Relaxed structures from a DFT study of the aqueous equilibrium [CrF2(H2O)4]⁺ ⇌ [CrF2(OH)(H2O)3] + H⁺

They can include metastable forms and fragments. Learned potentials proposed many of the starting structures.

A dissolved species (1 Cr, 2 F, 8 H and 4 O atoms, charge +1, quartet), relaxed in B3LYP-D4 in a continuum of water:
15
pbc="F F F"
Cr -0.003 -0.001 0.001
F 1.73 0.553 -0.375
F -1.737 -0.555 0.378
O -0.511 1.903 0.498
O -0.532 0.362 -1.928
O 0.528 -0.363 1.929
O 0.503 -1.906 -0.496
H -1.244 1.993 1.133
H 0.21 2.465 0.831
H -1.462 0.604 -2.08
H 0.004 1.028 -2.394
H 1.468 -0.568 2.079
H 0.02 -1.056 2.387
H 1.242 -1.996 -1.123
H -0.218 -2.463 -0.84

A dissolved species (1 Cr, 2 F, 8 H and 4 O atoms, charge +1, quartet), relaxed in B3LYP-D4 in a continuum of water:
15
pbc="F F F"
Cr -0.028 0.084 -0.02
F 1.577 0.773 0.613
F -1.634 -0.601 -0.655
O -0.653 1.965 -0.479
O 0.594 -1.794 0.437
O -0.849 0.318 1.825
O 0.774 -0.09 -1.88
H 0.045 2.606 -0.705
H -1.319 2.026 -1.186
H -0.102 -2.446 0.634
H 1.251 -1.868 1.151
H -1.544 -0.316 2.072
H -0.22 0.34 2.568
H 1.736 -0.232 -1.921
H 0.372 -0.766 -2.453

A dissolved species with 12 outer waters (1 Cr, 2 F, 32 H and 16 O atoms, charge +1, quartet), relaxed in B3LYP-D4 in a continuum of water:
51
pbc="F F F"
Cr 0.71 -0.436 1.433
F 2.292 0.487 0.862
F -0.797 -1.357 2.064
O 0.168 1.151 2.543
O -0.225 0.324 -0.145
O 1.748 -1.137 3.049
O 1.247 -2.078 0.352
H -0.828 1.313 2.566
H 0.584 1.986 2.213
H -1.198 0.229 -0.323
H 0.235 0.241 -1.035
H 2.601 -0.692 3.184
H 1.946 -2.118 2.986
H 1.97 -1.874 -0.295
H 0.496 -2.498 -0.169
O -2.419 1.609 2.577
H -2.908 0.773 2.533
H -2.618 2.071 1.724
O 2.027 -3.709 2.515
H 1.849 -3.444 1.589
H 2.921 -4.085 2.509
O -2.826 0.323 -0.825
H -2.965 1.264 -0.545
H -2.885 0.319 -1.792
O -2.779 -2.141 0.477
H -2.121 -1.871 1.16
H -2.97 -1.299 0.011
O -0.693 -1.855 -3.421
H -0.354 -2.454 -4.104
H -0.747 -2.4 -2.599
O -2.795 2.832 0.165
H -1.924 3.224 -0.133
H -3.462 3.526 0.053
O 0.431 2.752 -3.019
H -0.235 2.792 -3.722
H 0.623 1.791 -2.902
O -0.769 -3.142 -0.995
H -0.788 -4.111 -0.995
H -1.584 -2.848 -0.495
O 1.562 3.048 1.21
H 2.203 3.667 1.592
H 2.072 2.251 0.944
O -0.431 3.809 -0.612
H 0.283 3.57 0.02
H -0.145 3.426 -1.476
O 3.148 -0.943 -1.206
H 3.133 -0.28 -0.481
H 4.075 -1.19 -1.342
O 0.934 0.099 -2.503
H 0.404 -0.626 -2.926
H 1.805 -0.287 -2.271

A dissolved species (1 Cr, 2 F, 7 H and 4 O atoms, quartet), relaxed in B3LYP-D4 in a continuum of water:
14
pbc="F F F"
Cr -0.143 -0.166 -0.246
F -1.124 1.13 -1.208
F 0.955 -1.282 0.804
O -1.823 -0.689 0.84
O 1.545 0.454 -1.263
O -0.538 -1.515 -1.509
O 0.153 1.327 1.223
H -1.721 -0.669 1.807
H 0.07 2.244 0.912
H 2.369 0.452 -0.747
H -0.062 -2.332 -1.295
H 0.99 1.284 1.714
H 1.475 1.342 -1.654
H -2.146 -1.58 0.624

A dissolved species (1 Cr, 2 F, 7 H and 4 O atoms, quartet), relaxed in B3LYP-D4 in a continuum of water:
14
pbc="F F F"
Cr 0.036 -0.004 0.491
F -0.521 -1.76 0.977
F 0.538 0.462 2.228
O -0.549 -0.494 -1.454
O -1.886 0.65 0.86
O 1.92 -0.76 0.132
O 0.525 1.693 -0.234
H 1.945 -1.71 -0.075
H -2.575 -0.026 0.742
H 0.894 2.281 0.44
H -0.477 -1.433 -1.695
H -0.099 0.001 -2.159
H 2.413 -0.315 -0.578
H -2.163 1.414 0.326

A dissolved species (1 Cr, 2 F, 7 H and 4 O atoms, quartet), relaxed in B3LYP-D4 in a continuum of water:
14
pbc="F F F"
Cr -0.168 0.395 0.24
F 0.549 1.858 -0.749
F -0.872 1.478 1.589
O 0.59 -0.824 -1.279
O 1.618 0.262 1.26
O -0.794 -1.222 1.038
O -1.916 0.585 -0.84
H -1.249 -1.062 1.878
H 0.833 -1.725 -1.01
H -1.812 0.994 -1.716
H 1.86 -0.637 1.541
H -2.39 -0.251 -0.987
H 2.391 0.614 0.786
H 1.36 -0.465 -1.751

A dissolved species with 12 outer waters (1 Cr, 2 F, 31 H and 16 O atoms, quartet), relaxed in B3LYP-D4 in a continuum of water:
50
pbc="F F F"
Cr -0.089 -0.316 0.433
F -1.291 0.51 -0.806
F 1.106 -1.119 1.706
O -1.674 -1.397 1.11
O 1.449 0.87 -0.093
O 0.358 -1.665 -0.886
O -0.644 1.126 1.797
H -1.679 -1.683 2.069
H -0.6 2.055 1.413
H 2.298 0.418 -0.371
H 1.132 -2.173 -0.598
H -0.066 1.114 2.598
H 1.291 1.639 -0.703
H -1.846 -2.198 0.554
O -0.557 3.541 0.708
H -0.091 3.433 -0.148
H -1.497 3.74 0.477
O -3.238 3.911 0.217
H -3.458 4.357 -0.615
H -3.492 2.964 0.077
O 3.737 -0.288 -0.758
H 3.725 -0.462 -1.736
H 3.796 -1.163 -0.344
O -0.622 1.371 -3.241
H -0.065 0.592 -3.471
H -1.017 1.085 -2.386
O 0.871 2.964 -1.661
H 1.581 3.473 -2.081
H 0.386 2.489 -2.387
O -1.631 -2.14 3.663
H -2.323 -2.784 3.875
H -0.785 -2.655 3.648
O 0.79 -3.3 3.203
H 1.447 -3.264 3.915
H 0.997 -2.53 2.623
O 3.538 -0.615 -3.444
H 2.565 -0.799 -3.503
H 3.97 -1.407 -3.797
O -3.754 1.243 -0.127
H -2.849 0.915 -0.341
H -3.979 0.822 0.716
O -1.741 -3.304 -0.813
H -0.89 -2.801 -0.964
H -1.47 -4.197 -0.553
O 0.851 -0.98 -3.388
H 0.485 -1.678 -3.952
H 0.645 -1.257 -2.44
O 1.11 0.557 3.811
H 1.326 -0.136 3.149
H 1.894 1.126 3.846
